Relaxed surfaces of FeCo3Al2 (P4/mmm)

Miller indices refer to the conventional cell with roughly a = 2.9 Å, c = 8.6 Å. A slab's termination, or an adsorbate's site, needn't be the most stable one. Unless it was free, the lattice is the bulk crystal's, which may come from another functional.

A (110) slab (10 Al, 15 Co and 5 Fe atoms, net moment 24.6 μB), relaxed in r2SCAN:
30
Lattice="4.0099 0 0 0 8.5207 0 0 0 22.1598" pbc="T T F"
Al 0 2.837 6.995
Al 0 5.683 6.995
Fe 0 0 7.117
Co 2.005 1.391 7.091
Co 2.005 4.26 7.06
Co 2.005 7.129 7.091
Fe 2.005 0 9.058
Co 0 1.372 9.073
Al 2.005 2.854 9.067
Co 0 4.26 9.086
Al 2.005 5.667 9.067
Co 0 7.148 9.073
Fe 0 0 11.08
Co 2.005 1.372 11.08
Al 0 2.845 11.08
Co 2.005 4.26 11.08
Al 0 5.676 11.08
Co 2.005 7.149 11.08
Fe 2.005 0 13.102
Co 0 1.372 13.087
Al 2.005 2.854 13.093
Co 0 4.26 13.074
Al 2.005 5.667 13.093
Co 0 7.148 13.087
Fe 0 0 15.043
Co 2.005 1.391 15.069
Co 2.005 4.26 15.1
Co 2.005 7.129 15.069
Al 0 2.837 15.165
Al 0 5.683 15.165

A (110) slab with O added as an adsorbate (20 Al, 30 Co, 10 Fe and 1 O atoms, net moment 49.8 μB), relaxed in r2SCAN with the first 36 atoms held:
61
Lattice="8.0198 0 0 0 8.5207 0 0 0 22.1598" pbc="T T F"
Al 0 2.837 5.745
Al 4.01 2.837 5.745
Al 0 5.683 5.745
Al 4.01 5.683 5.745
Co 2.005 1.391 5.841
Co 6.015 1.391 5.841
Co 2.005 4.26 5.81
Co 6.015 4.26 5.81
Co 2.005 7.129 5.841
Co 6.015 7.129 5.841
Fe 0 0 5.867
Fe 4.01 0 5.867
Fe 2.005 0 7.808
Fe 6.015 0 7.808
Co 0 1.372 7.823
Co 4.01 1.372 7.823
Al 2.005 2.854 7.817
Al 6.015 2.854 7.817
Co 0 4.26 7.836
Co 4.01 4.26 7.836
Al 2.005 5.667 7.817
Al 6.015 5.667 7.817
Co 0 7.148 7.823
Co 4.01 7.148 7.823
Fe 0 0 9.83
Fe 4.01 0 9.83
Co 2.005 1.372 9.83
Co 6.015 1.372 9.83
Al 0 2.845 9.83
Al 4.01 2.845 9.83
Co 2.005 4.26 9.83
Co 6.015 4.26 9.83
Al 0 5.676 9.83
Al 4.01 5.676 9.83
Co 2.005 7.149 9.83
Co 6.015 7.149 9.83
Co 0 1.37 11.825
Co 0 4.256 11.827
Co 4.01 4.264 11.817
Al 2.007 5.675 11.828
Al 6.012 5.674 11.828
Co 0 7.134 11.828
Co 4.01 7.162 11.834
Fe 1.995 0.008 11.86
Fe 6.025 0.008 11.86
Co 4.01 1.375 11.85
Al 2.006 2.849 11.858
Al 6.014 2.849 11.858
Fe 4.01 0.009 13.786
Co 2.03 4.302 13.821
Co 5.99 4.302 13.821
Co 2.022 7.12 13.798
Co 5.998 7.12 13.798
Fe 0 8.441 13.826
Co 1.959 1.4 13.874
Co 6.061 1.4 13.874
Al 4.01 2.842 13.889
Al 0 5.709 13.914
Al 4.01 5.697 13.912
Al 0 2.989 13.968
O 0.002 1.456 14.887

A (110) slab with O added as an adsorbate (20 Al, 30 Co, 10 Fe and 1 O atoms, net moment 49.4 μB), relaxed in r2SCAN with the first 36 atoms held:
61
Lattice="8.0198 0 0 0 8.5207 0 0 0 22.1598" pbc="T T F"
Al 0 2.837 5.745
Al 4.01 2.837 5.745
Al 0 5.683 5.745
Al 4.01 5.683 5.745
Co 2.005 1.391 5.841
Co 6.015 1.391 5.841
Co 2.005 4.26 5.81
Co 6.015 4.26 5.81
Co 2.005 7.129 5.841
Co 6.015 7.129 5.841
Fe 0 0 5.867
Fe 4.01 0 5.867
Fe 2.005 0 7.808
Fe 6.015 0 7.808
Co 0 1.372 7.823
Co 4.01 1.372 7.823
Al 2.005 2.854 7.817
Al 6.015 2.854 7.817
Co 0 4.26 7.836
Co 4.01 4.26 7.836
Al 2.005 5.667 7.817
Al 6.015 5.667 7.817
Co 0 7.148 7.823
Co 4.01 7.148 7.823
Fe 0 0 9.83
Fe 4.01 0 9.83
Co 2.005 1.372 9.83
Co 6.015 1.372 9.83
Al 0 2.845 9.83
Al 4.01 2.845 9.83
Co 2.005 4.26 9.83
Co 6.015 4.26 9.83
Al 0 5.676 9.83
Al 4.01 5.676 9.83
Co 2.005 7.149 9.83
Co 6.015 7.149 9.83
Fe 2.009 0 11.834
Fe 6.027 0 11.847
Co 4.02 1.362 11.829
Al 2.014 2.846 11.841
Al 6.016 2.853 11.844
Co 0.009 4.26 11.839
Co 3.999 4.26 11.839
Al 2.014 5.674 11.841
Al 6.016 5.668 11.844
Co 4.02 7.159 11.829
Co 0.007 1.383 11.852
Co 0.007 7.138 11.852
Fe 0.013 0 13.81
Fe 4.03 0 13.791
Co 2.029 1.362 13.789
Co 6.036 1.39 13.818
Co 2.063 4.26 13.819
Co 5.96 4.26 13.843
Co 6.036 7.131 13.818
Co 2.029 7.159 13.789
Al 4.013 2.808 13.905
Al 4.013 5.712 13.905
Al 0.01 2.813 14.006
Al 0.01 5.708 14.006
O 0.473 4.26 14.981

A (110) slab (20 Al, 30 Co and 10 Fe atoms, net moment 49.3 μB), relaxed in r2SCAN with the first 36 atoms held:
60
Lattice="8.0198 0 0 0 8.5207 0 0 0 22.1598" pbc="T T F"
Al 0 2.837 5.745
Al 4.01 2.837 5.745
Al 0 5.683 5.745
Al 4.01 5.683 5.745
Co 2.005 1.391 5.841
Co 6.015 1.391 5.841
Co 2.005 4.26 5.81
Co 6.015 4.26 5.81
Co 2.005 7.129 5.841
Co 6.015 7.129 5.841
Fe 0 0 5.867
Fe 4.01 0 5.867
Fe 2.005 0 7.808
Fe 6.015 0 7.808
Co 0 1.372 7.823
Co 4.01 1.372 7.823
Al 2.005 2.854 7.817
Al 6.015 2.854 7.817
Co 0 4.26 7.836
Co 4.01 4.26 7.836
Al 2.005 5.667 7.817
Al 6.015 5.667 7.817
Co 0 7.148 7.823
Co 4.01 7.148 7.823
Fe 0 0 9.83
Fe 4.01 0 9.83
Co 2.005 1.372 9.83
Co 6.015 1.372 9.83
Al 0 2.845 9.83
Al 4.01 2.845 9.83
Co 2.005 4.26 9.83
Co 6.015 4.26 9.83
Al 0 5.676 9.83
Al 4.01 5.676 9.83
Co 2.005 7.149 9.83
Co 6.015 7.149 9.83
Co 0 1.374 11.837
Co 4.01 1.371 11.837
Al 2.006 2.851 11.844
Al 6.014 2.851 11.844
Co 0 4.259 11.825
Co 4.01 4.259 11.825
Al 2.006 5.668 11.842
Al 6.014 5.668 11.842
Co 0 7.147 11.837
Co 4.01 7.15 11.837
Fe 2.005 0 11.853
Fe 6.015 0 11.853
Fe 0 0 13.793
Fe 4.01 0 13.795
Co 2.005 1.391 13.821
Co 6.014 1.391 13.821
Co 2.007 4.261 13.845
Co 6.013 4.26 13.845
Co 2.004 7.127 13.82
Co 6.016 7.127 13.82
Al 0 2.838 13.917
Al 4.01 2.835 13.914
Al 0 5.682 13.916
Al 4.01 5.685 13.912
